Relaxed structures from a DFT study of a regular Zn-O bond near the interface of amorphous HfO2 on amorphous In3GaZn2O8

They can include metastable forms and reference structures, such as a clean host or a free molecule. Learned potentials proposed many of the starting structures, and made any amorphous part.

A reaction's end (Ga10H2Hf40In30O160Zn20), relaxed in HSE06:
262
Lattice="11 0 0 0 11 0 0 0 26.6804" pbc="T T T"
O 4.346 5.782 0.326
In 1.723 9.246 0.27
O 5.057 0.023 0.526
O 3.483 8.289 0.716
Ga 0.834 4.082 0.75
O 10.508 5.396 0.91
In 9.641 1.828 0.961
Zn 5.089 1.883 1.106
O 0.412 7.788 1.116
O 7.038 5.311 1.431
Zn 6.912 7.399 1.42
O 7.432 9.677 1.472
O 8.864 7.363 1.566
In 9.619 9.401 1.797
In 1.906 0.942 1.945
O 0.612 2.593 1.908
O 0.708 10.213 1.899
O 1.947 5.074 1.953
In 4.86 9.523 1.963
In 3.669 6.529 2.107
Zn 7.229 0.409 2.33
O 3.573 2.149 2.424
In 8.907 5.276 2.352
Ga 0.742 6.466 2.398
O 9.246 0.411 2.483
O 6.458 2.286 2.515
Zn 5.955 4.133 2.456
O 5.386 7.629 2.749
O 9.182 3.211 2.759
O 3.119 10.408 2.923
Zn 3.034 3.817 3.249
O 2.126 7.364 3.262
O 4.611 5.04 3.436
O 10.502 5.983 3.649
O 5.773 10.706 3.553
In 1.536 9.254 3.703
Zn 4.219 0.847 3.844
O 10.265 9.102 3.883
Zn 7.787 2.446 3.974
In 0.013 3.343 3.992
O 7.907 5.63 4.233
O 0.666 1.273 4.304
In 9.942 0.115 4.533
O 1.855 3.992 4.728
In 5.774 6.594 4.652
In 9.239 7.392 4.669
O 7.285 8.111 4.835
O 8.013 0.685 4.938
In 6.636 9.94 5.328
O 3.469 1.306 5.501
O 9.815 3.686 5.624
O 7.081 3.097 5.677
O 3.835 6.915 5.652
O 1.847 9.283 5.75
Ga 8.097 4.66 5.851
In 2.606 5.272 6.174
In 1.533 1.102 6.253
O 6.325 5.523 6.327
O 4.743 9.7 6.317
O 10.659 0.004 6.531
O 9.902 7.907 6.546
Ga 3.357 8.461 6.522
Zn 5.505 3.585 6.838
Ga 4.262 0.395 6.908
In 7.622 1.427 6.967
Zn 0.322 9.141 6.99
O 7.459 10.361 7.19
O 5.565 1.563 7.388
O 3.817 4.235 7.434
O 1.034 5.518 7.441
O 8.818 5.296 7.454
In 10.61 3.963 7.636
O 2.742 0.269 7.904
O 0.869 2.232 7.908
Ga 9.143 7.037 7.94
O 9.099 2.314 8.05
Zn 6.385 6.05 8.15
O 2.844 8.085 8.258
In 10.304 0.554 8.559
O 6.312 4.056 8.73
O 7.526 7.579 8.69
O 0.51 9.74 8.874
Zn 1.471 6.683 8.968
In 7.05 9.676 9.084
O 10.426 7.018 9.266
Zn 5.444 1.321 9.421
Zn 2.152 1.917 9.351
In 4.299 4.463 9.468
In 2.655 9.785 9.517
O 5.025 10.378 9.565
O 7.319 1.201 9.663
In 8.044 3.43 9.669
O 10.148 4.222 9.741
O 9.065 10.022 9.727
O 5.244 6.412 9.77
O 4.005 2.465 9.877
O 2.658 5.588 10.249
Ga 10.521 8.77 10.248
O 10.455 1.163 10.501
O 2.347 0.441 10.735
Ga 9.794 5.866 10.744
O 1.374 7.959 10.711
O 8.008 5.284 10.861
In 6.988 7.029 10.948
In 3.735 7.189 11.03
In 8.522 0.581 11.233
O 1.683 2.925 11.209
O 6.68 9.063 11.161
O 9.183 7.629 11.302
In 10.642 3.023 11.504
O 3.588 9.138 11.526
Ga 5.185 10.118 11.544
O 8.563 2.721 11.611
Zn 0.759 0.343 11.794
In 3.606 1.907 11.912
In 2.034 4.744 12.14
O 10.844 9.634 12.069
O 5.466 0.889 12.167
O 4.029 4.031 12.209
O 10.871 5.2 12.166
O 5.338 6.788 12.489
In 1.305 8.252 12.785
In 9.118 8.715 13.049
O 10.816 1.482 13.134
O 8.236 10.67 13.059
Zn 7.929 3.495 13.224
O 2.562 6.541 13.225
Ga 4.931 5.171 13.283
O 2.664 0.965 13.561
O 5.251 9.898 13.63
H 7.582 1.962 13.811
O 6.397 4.332 13.885
O 10.67 7.432 13.865
Zn 5.843 8.075 13.929
O 1.163 3.833 13.987
O 7.691 7.724 14.084
Hf 6.432 0.484 14.257
Zn 3.441 10.303 14.327
O 9.22 4.407 14.443
Hf 10.926 5.502 14.364
Zn 9.696 0.499 14.509
Hf 1.234 1.872 14.633
O 2.208 8.773 14.643
H 9.975 2.869 14.726
O 5.17 1.968 15.114
O 4.295 5.331 15.058
Hf 3.087 6.993 15.348
O 0.454 10.965 15.388
O 8.088 0.244 15.499
O 10.251 2.392 15.533
Zn 8.246 6.756 15.571
O 4.855 8.014 15.644
Hf 5.769 3.904 15.781
O 1.434 5.893 15.815
O 2.381 2.341 16.235
O 9.931 5.945 16.247
O 5.813 10.816 16.215
O 3.091 10.721 16.273
O 7.413 2.763 16.435
O 7.065 5.357 16.436
Hf 9.107 3.93 16.579
Hf 1.362 9.734 16.68
Hf 4.314 1.22 16.854
O 7.598 7.937 17.083
O 2.424 7.841 17.243
Hf 5.775 8.96 17.177
Hf 7.772 0.903 17.342
O 4.572 3.426 17.352
O 10.756 8.293 17.385
O 0.096 4.093 17.563
Hf 0.601 6.413 17.621
O 9.466 10.702 17.734
Hf 2.015 3.331 17.896
O 9.269 2.129 18.205
O 5.912 1.281 18.349
O 8.613 4.697 18.333
Hf 7.035 6.073 18.374
O 5.282 7.406 18.413
Hf 9.02 8.823 18.366
O 4.47 9.903 18.526
O 7.195 10.031 18.521
O 1.283 10.683 18.474
O 3.343 1.895 18.686
O 2.141 5.207 18.69
O 0.896 2.16 19.128
Hf 10.495 0.586 19.241
O 5.945 4.828 19.319
Hf 3.615 8.168 19.423
Hf 5.22 3.007 19.455
Hf 10.083 3.687 19.47
O 10.686 5.889 19.511
O 8.324 7.204 19.52
O 1.517 7.751 19.777
O 10.013 9.483 20.018
Hf 5.876 10.704 20.031
Hf 2.494 0.694 20.105
O 6.82 2.479 20.512
Hf 1.533 5.804 20.633
O 3.631 6.554 20.647
O 4.509 1.05 20.735
O 9.834 1.954 20.705
O 8.762 4.495 20.793
O 2.715 9.739 20.763
O 5.053 9.026 20.904
O 0.633 0.202 21.009
O 0.512 4.001 21.043
O 4.291 3.697 21.161
Hf 9.3 6.358 21.156
Hf 0.703 9.091 21.209
O 7.305 10.641 21.379
O 2.298 1.932 21.734
O 0.107 6.992 21.886
Hf 7.478 3.505 22.01
Hf 0.318 2.156 22.098
O 8.045 7.627 22.11
Hf 4.391 5.504 22.239
O 6.412 5.23 22.386
O 2.261 5.657 22.535
Hf 3.899 9.154 22.615
Hf 4.154 2.16 22.666
Hf 8.212 9.541 22.667
O 1.965 8.574 22.835
O 10.228 9.412 22.808
O 4.212 0.048 23.128
O 8.857 5.391 23.103
O 6.194 2.37 23.266
O 8.9 2.631 23.281
O 4.795 7.386 23.273
O 4.037 4.06 23.641
O 0.599 0.691 23.728
O 0.431 3.262 23.824
Hf 7.268 6.606 23.813
Hf 1.353 6.876 23.832
O 8.624 10.93 24.245
O 7.285 8.667 24.266
O 3.215 1.836 24.568
Hf 9.722 4.223 24.556
Hf 7.543 1.713 24.68
Hf 10.515 10.258 24.7
O 6.144 0.208 24.943
O 10.936 5.922 24.912
O 3.756 9.216 24.852
O 5.759 5.813 25
O 2.815 6.318 25.048
O 0.596 8.519 25.244
Hf 4.136 0.131 25.273
Hf 1.176 1.909 25.27
O 8.04 3.523 25.484
O 8.411 6.273 25.497
Hf 3.857 4.345 25.61
Hf 4.496 7.404 25.598
Hf 7.301 9.91 26.084
O 10.857 0.58 26.2
O 10.596 3.127 26.209
O 9.304 9.166 26.217
O 2.165 3.524 26.276
Zn 6.764 4.701 26.309
O 5.274 3.192 26.401
Hf 10.03 7.122 26.367
O 2.386 0.303 26.508
O 7.963 0.976 26.625
O 6.056 8.31 26.553
